Relaxed structures: C2/c LaNbO4(22-1) on R-3m YOF(01-12)

1 cell of LaNbO4(22-1) on 2 of YOF(01-12), with [1-10] along [01-1-1]; the film is strained by −1.1% and −5.0% in the plane and +4.6% along its normal. The learned potential PET-MAD placed the film on the substrate, for up to three pairs of terminations. DFT then relaxed up to 6 Å on each side of the interface, with the rest of the substrate held and the rest of the film rigid, and the same atoms of each slab alone.

The interface (24 F, 12 La, 12 Nb, 72 O and 24 Y atoms), relaxed in r2SCAN+rVV10:
144
Lattice="0 6.6469 0 -7.5721 0 0 0 0 50.4" pbc="T T F"
F -5.679 1.251 6.544
F -1.893 1.251 6.544
O -7.57 4.604 6.685
O -3.784 4.604 6.685
Y -7.569 2.542 7.432
Y -3.783 2.542 7.432
Y -5.678 5.513 7.447
Y -1.892 5.513 7.447
F -3.786 0.275 8.162
F 0 0.275 8.162
O -5.677 3.366 8.272
O -1.891 3.366 8.272
O -5.678 5.735 9.701
O -1.892 5.735 9.701
F -7.569 2.275 9.785
F -3.783 2.275 9.785
Y -5.679 3.607 10.489
Y -1.893 3.607 10.489
Y -3.786 6.623 10.563
Y 0 6.623 10.563
F -5.678 1.315 11.258
F -1.893 1.315 11.258
O -3.786 4.492 11.335
O 0 4.492 11.335
O -3.786 0.181 12.832
O 0 0.181 12.832
F -5.679 3.334 12.891
F -1.893 3.334 12.891
Y -3.786 4.681 13.579
Y 0 4.681 13.579
Y -5.679 1.065 13.682
Y -1.893 1.065 13.682
F -3.786 2.412 14.37
F 0 2.412 14.37
O -5.679 5.566 14.429
O -1.893 5.566 14.429
O -5.679 1.259 15.929
O -1.893 1.259 15.929
F -3.786 4.412 15.988
F 0 4.412 15.988
Y -5.679 5.76 16.676
Y -1.893 5.76 16.676
Y -3.786 2.143 16.778
Y 0 2.143 16.778
F -5.679 3.491 17.466
F -1.893 3.491 17.466
O -3.786 6.644 17.525
O 0 6.644 17.525
O -3.78 2.335 19.022
O -0.007 2.324 19.023
F -5.684 5.503 19.087
F -1.894 5.503 19.096
Y -7.563 0.19 19.785
Y -3.792 0.206 19.773
Y -5.692 3.208 19.871
Y -1.886 3.227 19.87
F 0 4.543 20.549
F -3.804 4.559 20.531
O -5.668 1.091 20.634
O -1.897 1.086 20.654
O -5.693 3.448 22.118
O -1.912 3.493 22.115
F -7.491 6.515 22.151
F -3.827 6.506 22.211
Y -5.695 1.234 22.944
Y -1.905 1.314 22.878
Y -3.832 4.289 22.867
Y -7.558 4.311 22.999
O -0.028 2.156 23.6
O -3.791 2.136 23.681
F -1.765 5.805 23.731
O -5.736 5.597 24.097
F -3.439 4.401 25.022
O -0.199 4.077 25.33
O -5.933 1.397 25.366
O -1.619 1.386 25.603
Nb -7.542 2.28 25.868
Nb -5.696 5.741 25.999
La -3.835 2.289 26.157
La -1.829 5.662 26.239
O -4.101 6.559 26.568
O -5.399 4.077 26.782
O -7.233 6.328 26.9
O -2.262 3.673 27.524
O -7.324 2.334 27.734
O -4.167 1.955 28.606
O -2.231 6.269 28.57
O -5.484 6.068 29.054
Nb -3.852 0.273 29.314
La -0.064 0.445 29.339
La -5.792 3.696 29.251
Nb -2.025 3.828 29.358
O -0.389 4.681 29.696
O -1.679 2.152 30.061
O -3.619 4.481 30.106
O -6.094 1.766 30.755
O -3.574 0.425 31.125
O -0.478 0.017 31.81
O -6.111 4.325 31.778
O -1.794 4.161 32.149
La -2.081 1.771 32.518
Nb -0.153 4.982 32.511
Nb -5.905 1.939 32.594
La -3.976 5.151 32.586
O -4.264 2.759 32.954
O -5.569 0.261 33.297
O -7.521 2.594 33.325
O -2.478 6.495 33.978
O -7.53 5.153 34.348
O -2.495 2.406 35.001
O -4.434 4.745 35.033
O -5.75 2.243 35.372
Nb -4.109 3.063 35.733
La -6.037 6.499 35.74
Nb -2.289 0.02 35.816
La -0.36 3.232 35.808
O -0.648 0.841 36.176
O -3.904 0.676 36.547
O -1.953 4.989 36.52
O -6.434 4.576 37.2
O -3.914 3.234 37.57
O -6.442 0.517 38.232
O -0.683 2.867 38.277
O -2.026 0.328 38.596
La -2.359 4.567 38.95
Nb -0.423 1.19 39.031
La -4.239 1.262 39.012
Nb -6.199 4.674 39.037
O -4.56 5.513 39.301
O -5.834 2.995 39.78
O -0.216 5.363 39.806
O -2.603 2.563 40.326
O -0.124 1.266 40.884
O -4.714 0.839 41.389
O -2.618 5.245 41.394
O -5.981 4.925 41.757
La -6.08 2.638 42.136
Nb -2.356 2.667 42.185
Nb -4.334 5.805 42.187
La -0.61 5.907 42.164
O -0.752 3.56 42.679
O -3.941 3.411 42.84
O -2.087 1.009 42.892
O -4.541 6.184 43.877

The strained slab of C2/c LaNbO4(22-1) alone (12 La, 12 Nb and 48 O atoms), relaxed in r2SCAN+rVV10:
72
Lattice="0 6.6469 0 -7.5721 0 0 0 0 33.6" pbc="T T F"
O -5.554 5.483 7.034
O -6.077 1.579 8.075
O -0.325 3.989 8.057
O -1.688 1.447 8.22
Nb -5.707 5.83 8.723
La -3.936 2.333 8.794
Nb -0.082 2.321 8.75
La -1.825 5.731 8.764
O -4.036 0.034 9.146
O -5.301 4.147 9.523
O -7.403 6.442 9.54
O -2.304 3.717 10.055
O -7.418 2.439 10.615
O -2.245 6.282 11.132
O -4.16 1.996 11.178
O -5.462 6.128 11.618
Nb -3.824 0.312 11.921
La -5.775 3.731 11.923
Nb -2.022 3.801 11.911
La -0.094 0.432 11.991
O -0.426 4.674 12.347
O -1.772 2.126 12.668
O -3.575 4.5 12.697
O -6.102 1.765 13.383
O -3.582 0.423 13.753
O -0.486 0.016 14.438
O -6.119 4.324 14.406
O -1.802 4.16 14.777
La -2.09 1.77 15.145
Nb -0.161 4.981 15.138
Nb -5.913 1.938 15.221
La -3.984 5.15 15.213
O -4.273 2.758 15.581
O -5.578 0.26 15.925
O -7.529 2.593 15.952
O -2.486 6.494 16.605
O -7.538 5.152 16.975
O -2.503 2.405 17.628
O -4.442 4.744 17.66
O -5.758 2.241 17.999
Nb -2.297 0.019 18.444
Nb -4.117 3.062 18.361
La -0.368 3.231 18.436
La -6.045 6.498 18.367
O -0.656 0.84 18.804
O -1.961 4.988 19.147
O -3.913 0.675 19.175
O -6.442 4.575 19.828
O -3.922 3.233 20.198
O -6.45 0.516 20.86
O -0.691 2.866 20.904
O -2.034 0.327 21.223
La -4.248 1.261 21.639
La -2.367 4.566 21.577
Nb -0.431 1.19 21.658
Nb -6.207 4.673 21.665
O -4.568 5.512 21.928
O -5.842 2.994 22.407
O -0.224 5.362 22.433
O -2.611 2.562 22.954
O -0.132 1.265 23.512
O -4.722 0.838 24.016
O -2.626 5.244 24.021
O -5.989 4.924 24.385
La -6.088 2.637 24.764
Nb -2.364 2.666 24.813
Nb -4.342 5.804 24.814
La -0.618 5.906 24.792
O -0.76 3.559 25.306
O -2.095 1.008 25.519
O -3.949 3.41 25.468
O -4.549 6.183 26.505
